Relaxed surfaces of Fe2Li2Os2O9 (P-3c1)

Miller indices refer to the conventional cell with roughly a = 5.0 Å, c = 13.8 Å. A slab's termination, or an adsorbate's site, needn't be the most stable one. Unless it was free, the lattice is the bulk crystal's, which may come from another functional.

A (10-12) slab (12 Fe, 12 Li, 54 O and 12 Os atoms), relaxed in r2SCAN:
90
Lattice="5.0191 0 0 0 16.3243 0 0 0 26.6521" pbc="T T F"
O 1.567 5.232 7.341
O 0.943 13.394 7.34
Li 0 6.265 8.056
Li 2.51 14.427 8.056
O 4.055 4.245 8.429
O 3.474 12.407 8.429
O 3.278 6.994 8.538
O 4.251 15.156 8.537
Os 2.517 5.181 8.815
Os 5.012 13.343 8.814
Fe 4.935 2.851 9.328
Fe 2.594 11.013 9.328
O 1.757 3.535 9.544
O 0.753 11.696 9.543
O 0.706 1.1 9.564
O 1.11 6.429 9.586
O 1.805 9.262 9.564
O 1.4 14.591 9.585
Fe 2.459 1.846 10.262
Os 2.548 7.6 10.281
Fe 0.051 10.008 10.261
Os 4.981 15.762 10.281
O 3.208 5.765 10.633
O 4.322 13.927 10.633
O 3.32 0.249 10.833
O 4.21 8.411 10.834
O 4.067 2.891 10.982
O 3.462 11.053 10.982
Li 0.013 6.273 11.164
Li 2.497 14.436 11.164
Li 2.507 4.4 11.759
Li 0.002 12.562 11.759
O 1.654 7.694 12.029
O 0.856 15.857 12.028
O 1.644 2.162 12.119
O 0.866 10.325 12.118
O 0.695 4.781 12.234
O 1.815 12.943 12.233
Os 4.999 2.961 12.654
Os 2.53 11.123 12.653
Fe 2.485 0.585 12.861
Fe 0.025 8.747 12.86
O 3.553 4.142 13.326
O 4.215 6.934 13.296
O 3.975 12.304 13.326
O 3.313 15.096 13.296
O 4.215 1.349 13.356
O 3.314 9.512 13.356
Fe 2.485 7.698 13.792
Fe 0.025 15.86 13.791
Os 4.998 5.322 13.999
Os 2.53 13.484 13.999
O 0.694 3.502 14.419
O 1.815 11.665 14.419
O 1.644 6.121 14.534
O 0.866 14.283 14.533
O 1.654 0.589 14.624
O 0.855 8.751 14.623
Li 2.507 3.883 14.893
Li 0.002 12.046 14.893
Li 0.012 2.009 15.488
Li 2.497 10.172 15.488
O 4.067 5.393 15.67
O 3.461 13.555 15.67
O 3.319 8.035 15.818
O 4.209 16.197 15.819
O 3.207 2.519 16.019
O 4.321 10.681 16.019
Os 2.547 0.683 16.372
Fe 2.459 6.438 16.391
Os 4.981 8.845 16.371
Fe 0.05 14.6 16.39
O 1.109 1.855 17.067
O 1.757 4.749 17.109
O 0.705 7.184 17.088
O 1.399 10.017 17.067
O 0.752 12.911 17.108
O 1.804 15.346 17.088
Fe 4.934 5.433 17.324
Fe 2.593 13.595 17.324
Os 2.516 3.103 17.838
Os 5.012 11.265 17.837
O 3.277 1.289 18.115
O 4.25 9.451 18.114
O 4.054 4.038 18.223
O 3.474 12.2 18.223
Li 0 2.019 18.596
Li 2.509 10.18 18.596
O 1.567 3.052 19.312
O 0.942 11.214 19.311

A (10-11) slab (12 Fe, 12 Li, 54 O and 12 Os atoms), relaxed in r2SCAN:
90
Lattice="5.0191 0 0 2.5095 14.4845 0 0 0 28.8739" pbc="T T F"
O 3.489 0.219 7.345
Li 5.065 1.409 7.782
O 1.814 2.234 8.058
O 3.479 4.564 8.633
O 3.496 14.023 8.635
Os 2.53 0.53 8.784
Fe 5.012 5.452 9.067
O 3.968 1.887 9.253
O 1.351 6.731 9.284
Os 2.567 3.231 9.599
Li 4.927 8.217 9.854
Fe 2.607 12.946 9.883
O 5.778 13.617 9.907
O 0.88 4.08 9.991
O 3.163 8.9 10.041
O 1.851 1.538 10.399
O 6.799 11.321 10.542
O 4.085 6.343 10.567
Li 5.072 2.145 10.823
Os 2.393 7.24 10.809
Fe 5.056 12.208 11.04
O 3.397 3.751 11.296
O 6.056 8.621 11.251
O 3.455 13.409 11.485
Os 2.516 9.899 11.635
Fe 4.989 4.963 11.752
Li 2.506 0.576 11.899
O 1.658 5.873 11.976
O 4.187 10.798 11.968
O 4.323 1.056 12.273
O 3.181 8.196 12.403
O 0.794 3.346 12.711
Li 4.977 8.791 12.83
O 5.878 12.978 12.76
Fe 2.507 4.217 12.972
Os 2.527 13.874 13.095
O 6.669 10.412 13.311
O 4.11 5.439 13.389
O 1.451 0.707 13.489
Li 2.499 7.082 13.793
Os 5.024 2.02 13.862
Fe 5.041 11.624 13.861
O 3.358 2.928 14.169
O 5.719 7.619 14.198
O 3.316 12.483 14.168
O 4.319 0.344 14.676
O 1.661 5.035 14.705
O 4.212 9.964 14.706
Os 5.014 5.943 15.012
Fe 2.488 10.823 15.013
Li 2.52 0.881 15.081
O 3.568 7.256 15.385
O 0.909 2.524 15.485
O 5.879 12.035 15.563
Os 5.002 8.573 15.779
Fe 2.512 3.746 15.902
Li 2.551 13.656 16.044
O 1.651 9.47 16.114
O 4.225 4.617 16.163
O 4.348 14.252 16.47
O 5.715 6.906 16.601
O 3.361 2.09 16.898
O 3.341 11.649 16.906
Li 2.513 7.387 16.975
Fe 5.049 2.999 17.122
Os 5.012 12.548 17.239
O 4.074 9.039 17.389
O 1.622 4.211 17.577
O 6.492 13.826 17.623
Fe 2.473 10.239 17.834
Os 2.626 0.723 18.065
Li 4.966 5.818 18.051
O 0.934 1.619 18.307
O 5.749 11.126 18.332
O 3.168 6.425 18.475
O 4.366 13.547 18.833
O 4.139 3.882 18.883
O 1.75 8.83 18.967
Fe 4.922 9.501 18.991
Li 2.601 14.231 19.02
Os 2.452 4.731 19.275
O 3.668 1.231 19.59
O 6.07 6.075 19.621
Fe 5.027 2.511 19.807
Os 2.489 7.433 20.09
O 1.54 3.399 20.241
O 4.033 8.424 20.239
O 3.205 5.729 20.816
Li 4.973 6.554 21.092
O 1.53 7.744 21.529

A (01-12) slab (12 Fe, 12 Li, 54 O and 12 Os atoms), relaxed in r2SCAN:
90
Lattice="5.0191 0 0 0 16.3243 0 0 0 26.7288" pbc="T T F"
O 0.485 4.193 7.192
O 2.025 12.354 7.192
O 4.129 2.228 8.612
O 3.22 4.995 8.641
O 3.4 10.389 8.613
O 4.309 13.157 8.641
Li 2.331 1.64 8.741
Li 0.179 9.802 8.738
Os 4.8 4.103 8.761
Os 2.728 12.265 8.761
Fe 2.312 6.54 9.306
Fe 0.198 14.701 9.306
O 0.581 5.756 9.428
O 1.929 13.918 9.428
O 0.901 0.16 9.546
O 1.266 2.944 9.517
O 1.608 8.323 9.546
O 1.243 11.106 9.516
Os 4.942 1.744 10.346
Os 2.586 9.906 10.346
Fe 0.112 7.266 10.524
Fe 2.397 15.429 10.524
Li 2.438 3.944 10.607
Li 0.072 12.103 10.608
O 4.241 3.512 10.719
O 3.287 11.674 10.719
O 3.3 0.857 10.845
O 4.228 9.018 10.846
O 3.311 6.503 10.936
O 4.217 14.665 10.937
O 0.803 1.701 12.095
O 1.706 9.863 12.095
O 0.881 7.259 12.241
O 1.628 15.421 12.241
O 1.811 4.596 12.265
O 0.698 12.758 12.265
Li 0.018 3.889 12.423
Li 2.491 12.052 12.423
Fe 2.49 0.941 12.669
Os 2.55 6.399 12.684
Fe 0.019 9.103 12.669
Os 4.978 14.561 12.684
O 3.403 7.999 13.338
O 4.125 16.161 13.338
O 3.403 2.478 13.391
O 4.006 5.238 13.364
O 4.125 10.64 13.391
O 3.522 13.401 13.365
Os 2.55 4.078 14.045
Os 4.978 12.24 14.045
Fe 0.02 1.374 14.06
Fe 2.49 9.536 14.059
Li 0.018 6.587 14.306
Li 2.491 14.75 14.306
O 0.881 3.218 14.488
O 1.811 5.881 14.464
O 1.628 11.38 14.488
O 0.698 14.043 14.464
O 1.706 0.614 14.634
O 0.803 8.776 14.634
O 3.311 3.974 15.792
O 4.218 12.136 15.792
O 4.229 1.458 15.884
O 3.3 9.621 15.883
O 4.242 6.965 16.01
O 3.287 15.127 16.01
Li 2.437 6.536 16.121
Li 0.072 14.695 16.122
Fe 0.112 3.21 16.205
Fe 2.398 11.373 16.205
Os 2.586 0.571 16.383
Os 4.943 8.733 16.383
O 1.609 2.154 17.182
O 1.266 7.533 17.213
O 0.901 10.316 17.182
O 1.243 15.695 17.212
O 0.581 4.721 17.301
O 1.929 12.883 17.301
Fe 2.312 3.938 17.422
Fe 0.198 12.099 17.423
Li 0.178 0.674 17.988
Os 4.8 6.374 17.968
Li 2.331 8.837 17.991
Os 2.728 14.536 17.968
O 3.4 0.087 18.116
O 3.219 5.482 18.088
O 4.128 8.25 18.116
O 4.309 13.644 18.088
O 0.485 6.285 19.537
O 2.024 14.446 19.537

A (10-10) slab (12 Fe, 12 Li, 54 O and 12 Os atoms), relaxed in r2SCAN:
90
Lattice="5.0191 0 0 0 13.817 0 0 0 26.0133" pbc="T T F"
O 3.665 1.144 7.266
O 3.488 5.824 7.261
O 1.354 8.052 7.266
O 1.531 12.732 7.261
Li 0.131 2.747 7.385
O 1.917 3.426 7.363
Fe 0.004 6.789 7.443
Li 4.889 9.656 7.385
O 3.102 10.335 7.363
Fe 5.015 13.697 7.443
O 0.933 1.152 8.625
Os 2.638 2.061 8.605
O 4.029 3.475 8.647
Os 2.591 4.839 8.586
O 4.086 8.06 8.625
Os 2.381 8.969 8.605
O 0.99 10.384 8.647
Os 2.428 11.747 8.586
O 0.892 5.73 8.709
O 4.127 12.639 8.709
O 1.872 3.435 9.84
O 3.147 10.344 9.84
O 3.367 1.092 10.118
Li 0.096 4.108 10.107
O 3.396 5.815 10.071
O 1.652 8.001 10.118
Li 4.923 11.017 10.107
O 1.623 12.724 10.071
Fe 0.044 0.186 10.169
Fe 4.975 7.094 10.169
Li 2.515 2.829 11.525
O 0.791 5.794 11.529
Fe 2.494 6.726 11.546
Li 2.504 9.737 11.525
O 4.228 12.702 11.529
Fe 2.526 13.634 11.546
O 0.91 1.119 11.601
O 4.109 8.028 11.601
O 4.319 3.453 11.767
O 0.7 10.361 11.767
O 3.363 1.096 12.968
Os 0.004 2.071 13.01
O 1.438 3.454 13.007
Os 0.004 4.838 13.003
O 3.363 5.812 13.045
O 1.656 8.005 12.968
Os 5.015 8.979 13.01
O 3.581 10.363 13.007
Os 5.015 11.746 13.003
O 1.656 12.721 13.045
O 4.319 3.456 14.247
O 0.7 10.364 14.247
O 0.91 5.789 14.413
O 4.109 12.698 14.413
Fe 2.494 0.183 14.467
O 0.791 1.115 14.485
Li 2.515 4.08 14.489
Fe 2.526 7.091 14.467
O 4.228 8.023 14.485
Li 2.504 10.988 14.489
Fe 0.044 6.723 15.844
Fe 4.975 13.631 15.844
O 3.396 1.093 15.942
Li 0.096 2.8 15.907
O 3.367 5.816 15.895
O 1.623 8.002 15.942
Li 4.923 9.709 15.907
O 1.652 12.725 15.895
O 1.872 3.473 16.173
O 3.147 10.382 16.173
O 0.892 1.178 17.304
O 4.127 8.087 17.304
Os 2.591 2.07 17.427
O 4.029 3.433 17.366
Os 2.638 4.848 17.408
O 0.933 5.757 17.389
Os 2.428 8.978 17.427
O 0.99 10.342 17.366
Os 2.381 11.756 17.408
O 4.086 12.665 17.389
Fe 0.004 0.12 18.57
Li 0.13 4.161 18.629
Fe 5.015 7.028 18.57
Li 4.888 11.07 18.629
O 1.917 3.482 18.65
O 3.665 5.765 18.747
O 3.102 10.391 18.651
O 1.354 12.673 18.747
O 3.488 1.085 18.752
O 1.531 7.993 18.752
